Relaxed structures from a DFT study of ClF3 adsorbed on a free monolayer of MoS2, with one top S in 16 missing

They can include metastable forms and reference structures, such as a clean host or a free molecule. Learned potentials proposed many of the starting structures, and made any amorphous part.

A slab (ClF3Mo16S31), relaxed in r2SCAN+rVV10 with the first atom held:
51
Lattice="12.6927 0 0 -6.3464 10.9922 0 0 0 24" pbc="T T F"
S 1.587 0.916 5.052
S 6.332 9.176 5.005
S 4.748 0.934 5.114
S 7.913 0.935 5.101
S 11.075 0.914 5.051
S -0.016 3.68 5.077
S 3.166 3.675 5.093
S 6.332 3.676 5.104
S 9.494 3.676 5.092
S -1.604 6.43 5.08
S 1.572 6.43 5.079
S 4.768 6.423 5.055
S 7.895 6.424 5.056
S -3.194 9.198 5.056
S -0.017 9.187 5.094
S 3.165 9.199 5.054
Mo -0.017 1.816 6.606
Mo 9.51 1.837 6.644
Mo -1.607 4.594 6.635
Mo 1.575 4.595 6.636
Mo 4.751 4.606 6.647
Mo 7.911 4.607 6.648
Mo -0.015 7.349 6.637
Mo -3.216 7.359 6.612
Mo 3.185 7.36 6.609
Mo 6.331 7.4 6.573
Mo -4.822 10.067 6.571
Mo 1.583 10.094 6.646
Mo 4.792 10.066 6.57
Mo 3.143 1.843 6.651
Mo 6.34 1.854 6.667
Mo -1.614 10.084 6.652
S 1.515 0.858 8.164
S 4.733 0.929 8.192
S 7.938 0.924 8.211
S 11.136 0.862 8.163
S -0.016 3.657 8.174
S 3.151 3.688 8.203
S 6.333 3.698 8.215
S 9.509 3.681 8.2
S -1.621 6.437 8.177
S 1.591 6.439 8.176
S 4.782 6.504 8.165
S 7.878 6.503 8.166
S -3.279 9.169 8.168
S -0.011 9.169 8.203
S 3.243 9.173 8.164
F 2.962 1.561 10.913
Cl 4.704 1.579 10.905
F 6.443 1.625 10.96
F 4.674 2.042 12.485

A slab (ClF3Mo16S31), relaxed in r2SCAN+rVV10 with the first atom held:
51
Lattice="12.6927 0 0 -6.3464 10.9922 0 0 0 24" pbc="T T F"
S 1.587 0.916 5.052
S 6.332 9.179 5.004
S 4.749 0.935 5.101
S 7.917 0.934 5.105
S 11.076 0.916 5.055
S -0.015 3.679 5.076
S 3.169 3.677 5.088
S 6.333 3.677 5.101
S 9.496 3.675 5.092
S -1.602 6.431 5.077
S 1.574 6.432 5.075
S 4.769 6.426 5.052
S 7.896 6.425 5.053
S -3.195 9.203 5.054
S -0.014 9.19 5.105
S 3.167 9.204 5.056
Mo -0.014 1.819 6.608
Mo 3.154 1.841 6.642
Mo 9.511 1.84 6.648
Mo -1.606 4.595 6.634
Mo 1.578 4.595 6.631
Mo 4.752 4.608 6.643
Mo 7.912 4.607 6.645
Mo -0.015 7.341 6.639
Mo -3.215 7.362 6.607
Mo 3.186 7.361 6.607
Mo 6.332 7.401 6.571
Mo -4.824 10.068 6.572
Mo 4.796 10.067 6.573
Mo 6.332 1.849 6.661
Mo -1.622 10.1 6.652
Mo 1.593 10.099 6.654
S 1.527 0.866 8.163
S 4.731 0.938 8.21
S 7.93 0.934 8.214
S 11.14 0.864 8.166
S -0.013 3.66 8.173
S 3.155 3.685 8.196
S 6.331 3.695 8.209
S 9.509 3.685 8.199
S -1.625 6.436 8.176
S 1.598 6.434 8.174
S 4.784 6.504 8.162
S 7.88 6.505 8.163
S -3.28 9.173 8.167
S -0.018 9.172 8.184
S 3.252 9.171 8.168
F 0.201 7.265 10.918
Cl -0.664 8.774 10.887
F -1.557 10.267 10.924
F -1.121 8.504 12.447

A slab (ClF3Mo16S31), relaxed in r2SCAN+rVV10 with the first atom held:
51
Lattice="12.6927 0 0 -6.3464 10.9922 0 0 0 24" pbc="T T F"
S 1.587 0.916 5.052
S 6.333 9.179 5.005
S 4.75 0.936 5.109
S 7.917 0.936 5.1
S 11.077 0.915 5.053
S -0.013 3.68 5.077
S 3.167 3.677 5.091
S 6.334 3.679 5.099
S 9.496 3.676 5.09
S -1.601 6.431 5.076
S 1.575 6.431 5.078
S 4.769 6.425 5.053
S 7.895 6.425 5.051
S -3.195 9.2 5.051
S -0.014 9.188 5.092
S 3.167 9.201 5.054
Mo -0.015 1.818 6.607
Mo 3.144 1.844 6.647
Mo 9.512 1.838 6.645
Mo -1.605 4.595 6.633
Mo 1.577 4.596 6.635
Mo 4.753 4.607 6.644
Mo 7.912 4.609 6.643
Mo -3.215 7.361 6.605
Mo -0.014 7.35 6.635
Mo 3.186 7.361 6.609
Mo 6.333 7.4 6.571
Mo -4.819 10.067 6.572
Mo -1.614 10.084 6.647
Mo 1.584 10.096 6.645
Mo 4.793 10.067 6.572
Mo 6.343 1.856 6.663
S 1.52 0.861 8.166
S 4.736 0.929 8.181
S 7.936 0.927 8.212
S 11.138 0.863 8.164
S -0.015 3.659 8.174
S 3.154 3.688 8.201
S 6.336 3.701 8.211
S 9.509 3.685 8.197
S -1.621 6.44 8.173
S 1.592 6.441 8.175
S 4.785 6.505 8.163
S 7.881 6.505 8.162
S -3.277 9.166 8.165
S -0.012 9.17 8.201
S 3.243 9.174 8.164
Cl 4.769 0.911 10.926
F -3.038 10.946 10.94
F 6.228 1.867 10.97
F 4.768 0.883 12.576

A slab (ClF3Mo16S31), relaxed in r2SCAN+rVV10 with the first atom held:
51
Lattice="12.6927 0 0 -6.3464 10.9922 0 0 0 24" pbc="T T F"
S 1.587 0.916 5.052
S -3.193 9.201 5.049
S 6.328 9.177 5.003
S 4.749 0.936 5.105
S 7.916 0.936 5.108
S 11.075 0.915 5.059
S -0.016 3.678 5.09
S 3.169 3.675 5.094
S 6.331 3.676 5.106
S 9.494 3.676 5.097
S -1.604 6.43 5.076
S 1.574 6.431 5.079
S 4.767 6.424 5.055
S 7.892 6.422 5.053
S -0.014 9.189 5.094
S 3.165 9.2 5.057
Mo -0.013 1.806 6.615
Mo 3.151 1.837 6.648
Mo -1.615 4.603 6.641
Mo 1.585 4.599 6.638
Mo 4.752 4.607 6.649
Mo 7.91 4.607 6.65
Mo -0.017 7.35 6.637
Mo -3.217 7.362 6.604
Mo 3.184 7.361 6.611
Mo 6.33 7.4 6.572
Mo -4.82 10.064 6.567
Mo -1.614 10.094 6.646
Mo 1.584 10.094 6.65
Mo 4.791 10.064 6.575
Mo 6.331 1.85 6.666
Mo 9.511 1.839 6.652
S 1.531 0.849 8.164
S 4.732 0.925 8.213
S 7.928 0.927 8.215
S 11.137 0.857 8.171
S -0.013 3.659 8.155
S 3.159 3.682 8.203
S 6.33 3.694 8.214
S 9.505 3.686 8.206
S 1.592 6.444 8.179
S -1.629 6.452 8.175
S 4.784 6.506 8.166
S 7.879 6.508 8.164
S -3.273 9.171 8.161
S -0.017 9.172 8.201
S 3.242 9.171 8.168
F 1.35 2.423 10.932
Cl 0.493 3.938 10.894
F -0.343 5.465 10.927
F 0.881 4.157 12.477

A slab (ClF3Mo16S31), relaxed in r2SCAN+rVV10 with the first atom held:
51
Lattice="12.6927 0 0 -6.3464 10.9922 0 0 0 24" pbc="T T F"
S 1.587 0.916 5.052
S 11.066 0.917 5.049
S 6.327 9.168 5.011
S 4.745 0.921 5.088
S 7.906 0.924 5.089
S -0.022 3.668 5.079
S 3.157 3.675 5.082
S 6.323 3.666 5.089
S 9.497 3.669 5.084
S -1.614 6.423 5.085
S 1.564 6.422 5.081
S 4.757 6.407 5.059
S 7.895 6.408 5.059
S -3.195 9.188 5.063
S -0.026 9.172 5.09
S 3.142 9.188 5.054
Mo -0.019 1.809 6.614
Mo 3.149 1.837 6.63
Mo 6.325 1.838 6.647
Mo 9.504 1.831 6.635
Mo -1.611 4.583 6.637
Mo 1.568 4.584 6.635
Mo 4.742 4.594 6.641
Mo 7.91 4.593 6.635
Mo -3.224 7.349 6.623
Mo -0.024 7.341 6.639
Mo 3.175 7.349 6.614
Mo 6.326 7.345 6.585
Mo -4.79 10.085 6.584
Mo -1.619 10.083 6.645
Mo 1.569 10.084 6.642
Mo 4.743 10.083 6.571
F 6.303 9.166 7.752
S 1.556 0.888 8.167
S 4.729 0.924 8.202
S 7.919 0.921 8.201
S 11.105 0.875 8.169
S -0.02 3.643 8.183
S 3.149 3.67 8.194
S 6.327 3.678 8.2
S 9.499 3.669 8.194
S -1.628 6.428 8.185
S 1.583 6.428 8.181
S 4.771 6.46 8.174
S 7.878 6.45 8.175
S -3.254 9.179 8.181
S -0.025 9.167 8.199
S 3.202 9.178 8.169
F 7.112 8.35 10.058
Cl 6.685 10.158 10.387
F -0.045 0.954 10.611
